Relaxed structures: In0.4375Ga0.5625As/In0.9375Ga0.0625As0.0625P0.9375 on In0.375Ga0.625As(001)

Each layer is strained to the substrate's lattice, and an alloy is one quasirandom cell.

Bulk In0.4375Ga0.5625As, strained in its (001) plane (16 As, 9 Ga and 7 In atoms), relaxed in r2SCAN+rVV10:
32
Lattice="8.2222 0 0 0 8.2222 0 0 0 11.7347" pbc="T T T"
Ga 4.149 4.143 0.798
In 8.184 4.149 0.781
Ga 4.152 8.182 0.805
In 8.188 8.182 0.78
As 2.156 4.216 2.201
As 2.146 8.116 2.225
As 6.081 -0.001 2.337
As 6.063 4.11 2.315
In 2.103 2.069 3.692
Ga 6.111 2.07 3.708
Ga 2.109 6.151 3.681
Ga 6.119 6.151 3.695
As 0.003 6.083 4.999
As 8.116 2.149 5.108
As 4.113 6.165 5.131
As 4.213 2.051 5.241
Ga 4.139 4.144 6.55
Ga 8.18 4.153 6.529
In 8.186 8.191 6.55
Ga 4.148 8.184 6.558
As 2.058 4.113 7.862
As 2.164 0.003 7.954
As 6.148 4.218 7.98
As 6.058 8.121 8.07
In 2.124 2.081 9.508
In 6.108 2.079 9.513
In 2.114 6.144 9.503
Ga 6.109 6.149 9.507
As 8.118 6.165 10.877
As 0.007 2.056 10.996
As 4.218 6.15 11.09
As 4.116 2.063 11.21

Bulk In0.9375Ga0.0625As0.0625P0.9375, strained in its (001) plane (In0.9375Ga0.0625As0.0625P0.9375), relaxed in r2SCAN+rVV10:
{"group": "Pm", "cell": {"a": 8.222, "b": 8.222, "c": 11.86, "beta": 90.0}, "sites": [["As", "1b", 0.9999, 0.5, 0.1876], ["Ga", "1b", 0.2501, 0.5, 0.8121], ["In", "1a", 0.2502, 0, 0.3118], ["In", "1a", 0.2506, 0, 0.8118], ["In", "1a", 0.7493, 0, 0.8116], ["In", "1a", 0.7498, 0, 0.3123], ["In", "1b", 0.2549, 0.5, 0.3157], ["In", "1b", 0.7449, 0.5, 0.3163], ["In", "1b", 0.7501, 0.5, 0.8123], ["In", "2c", 0.0022, 0.2525, 0.5652], ["In", "2c", 0.0027, 0.2474, 0.0568], ["In", "2c", 0.4974, 0.2521, 0.06], ["In", "2c", 0.4978, 0.2518, 0.5659], ["P", "1a", 0.0013, 0, 0.1851], ["P", "1a", 0.4987, 0, 0.1849], ["P", "1a", 0.5, 0, 0.6877], ["P", "1a", 0, 0, 0.6877], ["P", "1b", 0.0123, 0.5, 0.6952], ["P", "1b", 0.4878, 0.5, 0.6952], ["P", "1b", 0.5, 0.5, 0.1873], ["P", "2c", 0.2507, 0.2488, 0.4386], ["P", "2c", 0.2511, 0.2617, 0.9287], ["P", "2c", 0.7489, 0.2493, 0.9364], ["P", "2c", 0.7493, 0.25, 0.441]]}

A superlattice of the two layers (26 As, 15 Ga, 33 In and 22 P atoms), relaxed in r2SCAN:
96
Lattice="8.2222 0 0 0 8.2222 0 0 0 35.3894" pbc="T T T"
Ga 4.147 4.131 0.769
In 8.183 4.131 0.789
Ga 4.136 8.2 0.799
In 8.197 8.201 0.776
As 2.163 4.198 2.191
As 2.145 8.136 2.228
As 6.077 0.003 2.316
As 6.054 4.111 2.3
In 2.103 2.073 3.702
Ga 6.108 2.07 3.688
Ga 2.11 6.149 3.656
Ga 6.116 6.156 3.674
As 0.002 6.085 4.977
As 8.108 2.149 5.096
As 4.112 6.167 5.111
As 4.219 2.051 5.232
Ga 4.139 4.147 6.532
Ga 8.178 4.155 6.508
Ga 4.15 8.183 6.541
In 8.187 8.19 6.537
As 2.057 4.114 7.84
As 2.167 0.003 7.938
As 6.148 4.218 7.959
As 6.057 8.12 8.055
In 2.13 2.085 9.488
In 6.108 2.083 9.494
In 2.118 6.142 9.484
Ga 6.108 6.145 9.486
As 8.119 6.164 10.849
As 0.01 2.055 10.971
As 4.22 6.142 11.07
As 4.118 2.07 11.194
Ga 4.148 4.145 12.534
In 8.189 4.151 12.485
Ga 4.154 8.18 12.505
In 8.186 8.18 12.485
As 2.142 4.222 13.931
As 2.15 8.107 13.916
As 6.083 4.111 14.034
As 6.077 8.219 14.038
In 2.086 2.049 15.387
Ga 6.12 2.062 15.417
Ga 2.098 6.168 15.406
Ga 6.131 6.158 15.41
As 8.221 6.158 16.734
As 8.119 2.066 16.821
As 4.118 6.156 16.818
As 4.201 2.064 16.905
In 8.2 4.139 18.41
In 4.174 8.194 18.432
In 8.155 8.197 18.369
In 4.132 4.137 18.47
P 2.039 4.119 19.906
As 2.037 8.215 19.902
P 6.182 4.144 19.961
P 6.183 8.188 19.966
In 2.048 2.094 21.432
In 6.173 2.057 21.412
In 2.047 6.129 21.455
In 6.174 6.164 21.504
P 4.113 2.061 22.902
P 8.219 2.06 22.913
P 0.024 6.161 22.978
P 4.086 6.161 22.966
In 0.027 0.026 24.428
In 4.083 0.026 24.426
In 0.022 4.083 24.436
In 4.088 4.084 24.433
P 6.168 0.001 25.873
P 6.168 4.109 25.871
P 2.053 0.103 25.971
P 2.053 4.008 25.969
Ga 2.051 2.057 27.35
In 6.175 2.061 27.348
In 6.174 6.159 27.347
In 2.047 6.166 27.356
P 0.102 2.066 28.745
P 4.011 2.066 28.712
P 4.115 6.156 28.813
P 8.218 6.156 28.847
In 4.121 0.029 30.225
In 8.211 0.029 30.274
In 0.027 4.082 30.318
In 4.086 4.081 30.267
P 6.142 0.035 31.748
As 2.08 0.006 31.818
P 2.083 4.102 31.819
P 6.142 4.076 31.754
In 6.124 6.169 33.203
In 6.12 2.053 33.293
In 2.105 6.127 33.341
In 2.104 2.093 33.36
P 8.205 2.061 34.732
P 8.182 6.16 34.676
P 4.132 2.054 34.912
P 4.163 6.168 34.856
